Relaxed structures: C2/m NbAs2(20-1) on P21/c Ba3As14(001)

4 cells of NbAs2(20-1) on 1 of Ba3As14(001), with [010] along [100]; the film is strained by +1.0% and −0.3% in the plane and +0.0% along its normal. The learned potential PET-MAD placed the film on the substrate, for up to three pairs of terminations. DFT then relaxed up to 6 Å on each side of the interface, with the rest of the substrate held and the rest of the film rigid, and the same atoms of each slab alone.

The interface (118 As, 15 Ba and 24 Nb atoms), relaxed in r2SCAN+rVV10:
157
Lattice="6.8782 0 0 0 13.6813 0 0 0 53.76" pbc="T T F"
As 2.938 2.394 6.633
As 4.498 4.131 6.883
As 4.128 0.272 6.955
As 6.38 0.873 7.242
As 6.065 3.023 8.329
As 2.968 1.213 8.924
Ba 2.201 4.527 9.2
As 4.574 2.401 10.195
Ba 0.149 0.08 10.367
As 2.186 11.069 10.666
As 3.774 12.559 11.653
As 0.848 3.049 11.783
As 6.142 4.858 11.809
Ba 4.745 9.083 11.987
As 2.92 6.112 12.172
As 0.65 6.886 12.253
As 0.808 10.695 12.63
As 2.565 3.901 13.235
As 2.634 0.049 13.571
As 0.395 12.864 13.674
As 4.06 11.727 14.047
As 2.517 9.876 14.122
Ba 5.495 2.136 14.157
As 6.44 5.762 14.164
As 1.138 4.287 15.182
Ba 3.391 6.841 15.442
As 5.644 9.394 15.701
As 0.342 7.919 16.719
Ba 1.287 11.545 16.726
As 2.722 1.954 16.836
As 4.265 3.805 16.761
As 6.387 0.817 17.209
As 4.148 13.632 17.312
As 4.247 9.832 17.66
As 5.991 2.991 18.257
As 6.089 6.791 18.605
As 3.85 7.658 18.708
As 0.637 8.795 19.081
As 3.017 1.078 19.198
Ba 2.072 4.705 19.191
As 5.972 10.646 19.156
As 4.593 2.554 20.216
Ba 6.846 0 20.475
As 2.221 11.128 20.735
As 0.842 3.035 21.795
Ba 4.742 8.977 21.76
As 3.797 12.603 21.753
As 6.177 4.887 21.87
As 2.964 6.024 22.243
As 0.725 6.89 22.346
As 0.824 10.69 22.694
As 2.567 3.85 23.291
As 2.666 0.049 23.638
As 0.427 12.864 23.741
As 4.092 11.727 24.114
Ba 5.527 2.136 24.224
As 6.472 5.762 24.231
As 2.549 9.876 24.189
As 1.17 4.287 25.249
Ba 3.423 6.841 25.509
As 5.676 9.394 25.768
As 4.297 3.805 26.828
As 0.374 7.919 26.786
Ba 1.319 11.545 26.794
As 2.754 1.954 26.903
As 6.419 0.817 27.276
As 4.163 0.024 27.559
As 4.261 9.744 27.75
As 6.084 3.035 28.231
As 6.16 6.734 28.653
As 3.93 7.558 28.834
Ba 2.113 4.676 29.023
As 0.703 8.838 29.098
As 3.107 1.319 29.399
As 5.883 10.515 29.355
As 2.392 11.668 30.155
As 4.759 2.831 30.261
Ba 6.667 0.103 30.565
As 3.733 12.95 31.693
As 1.176 10.513 31.849
Ba 5.881 8.081 32.171
As 2.967 9.295 32.877
As 2.134 0.596 32.95
As 4.647 11.227 33.195
As 0.553 12.396 33.424
As 0.939 3.086 35.037
As 4.36 3.072 35.02
As 4.38 6.847 35.049
As 0.927 6.865 35.029
As 6.118 9.745 35.088
As 2.617 9.822 35.208
As 2.676 0.029 35.314
As 6.021 13.651 35.329
Nb 2.655 4.996 35.879
Nb 6.096 4.995 35.887
Nb 0.906 11.746 35.947
Nb 4.382 11.731 35.88
Nb 2.656 2.172 36.967
Nb 6.099 2.186 36.954
Nb 0.92 8.874 37.01
Nb 4.386 8.887 36.984
As 4.385 0.215 37.545
As 0.921 0.2 37.552
As 2.655 6.98 37.592
As 6.089 6.978 37.59
As 0.939 4.131 37.789
As 4.376 4.13 37.785
As 2.665 10.87 37.814
As 6.089 10.853 37.825
As 2.662 2.414 39.696
As 6.101 2.427 39.688
As 0.94 9.238 39.712
As 4.382 9.241 39.708
As 2.662 6.322 39.921
As 6.101 6.322 39.921
As 0.942 13.163 39.921
As 4.381 13.163 39.921
Nb 0.942 4.37 40.517
Nb 4.382 4.37 40.517
Nb 2.662 11.211 40.517
Nb 6.101 11.211 40.517
Nb 0.942 1.551 41.621
Nb 4.382 1.551 41.621
Nb 2.662 8.392 41.621
Nb 6.101 8.392 41.621
As 0.942 6.44 42.218
As 4.382 6.44 42.218
As 2.662 13.281 42.218
As 6.101 13.281 42.218
As 2.662 3.522 42.437
As 6.101 3.522 42.437
As 0.942 10.362 42.437
As 4.381 10.362 42.437
As 0.944 1.793 44.326
As 4.383 1.793 44.326
As 2.663 8.633 44.326
As 6.102 8.633 44.326
As 0.941 5.751 44.565
As 4.38 5.751 44.565
As 2.661 12.592 44.565
As 6.1 12.592 44.565
Nb 2.662 3.793 45.141
Nb 6.101 3.793 45.141
Nb 0.943 10.634 45.141
Nb 4.382 10.634 45.141
Nb 2.661 0.949 46.233
Nb 6.1 0.949 46.233
Nb 0.941 7.79 46.233
Nb 4.38 7.79 46.233
As 2.665 5.891 46.83
As 6.104 5.891 46.83
As 0.946 12.731 46.83
As 4.385 12.731 46.83
As 0.944 2.842 47.006
As 4.383 2.842 47.006
As 2.664 9.682 47.006
As 6.103 9.682 47.006

The strained slab of C2/m NbAs2(20-1) alone (48 As and 24 Nb atoms), relaxed in r2SCAN+rVV10:
72
Lattice="6.8782 0 0 0 13.6813 0 0 0 25.6" pbc="T T F"
As 1.032 3.237 6.851
As 4.471 3.237 6.851
As 2.752 10.078 6.851
As 6.191 10.078 6.851
As 2.751 0.212 6.961
As 6.19 0.212 6.961
As 1.032 7.053 6.961
As 4.471 7.053 6.961
Nb 2.751 5.157 7.625
Nb 6.191 5.157 7.625
Nb 1.032 11.997 7.625
Nb 4.471 11.997 7.625
Nb 2.752 2.338 8.731
Nb 6.191 2.338 8.731
Nb 1.032 9.179 8.731
Nb 4.471 9.179 8.731
As 1.032 0.379 9.261
As 4.471 0.379 9.261
As 2.752 7.22 9.261
As 6.191 7.22 9.261
As 1.032 4.299 9.518
As 4.471 4.299 9.518
As 2.752 11.14 9.518
As 6.191 11.14 9.518
As 2.753 2.608 11.435
As 6.192 2.608 11.435
As 1.033 9.448 11.435
As 4.472 9.448 11.435
As 2.753 6.519 11.655
As 6.192 6.519 11.655
As 1.034 13.36 11.655
As 4.473 13.36 11.655
Nb 1.034 4.567 12.251
Nb 4.473 4.567 12.251
Nb 2.753 11.408 12.251
Nb 6.192 11.408 12.251
Nb 1.034 1.748 13.355
Nb 4.473 1.748 13.355
Nb 2.753 8.589 13.355
Nb 6.192 8.589 13.355
As 1.034 6.637 13.952
As 4.473 6.637 13.952
As 2.753 13.478 13.952
As 6.192 13.478 13.952
As 2.753 3.719 14.171
As 6.192 3.719 14.171
As 1.034 10.559 14.171
As 4.473 10.559 14.171
As 1.035 1.99 16.06
As 4.474 1.99 16.06
As 2.754 8.831 16.06
As 6.193 8.831 16.06
As 1.032 5.948 16.299
As 4.472 5.948 16.299
As 2.752 12.789 16.299
As 6.191 12.789 16.299
Nb 2.753 3.99 16.875
Nb 6.192 3.99 16.875
Nb 1.034 10.831 16.875
Nb 4.473 10.831 16.875
Nb 2.752 1.146 17.967
Nb 6.191 1.146 17.967
Nb 1.032 7.987 17.967
Nb 4.472 7.987 17.967
As 2.756 6.088 18.564
As 6.195 6.088 18.564
As 1.037 12.928 18.564
As 4.476 12.928 18.564
As 1.036 3.039 18.739
As 4.475 3.039 18.739
As 2.755 9.88 18.739
As 6.194 9.88 18.739
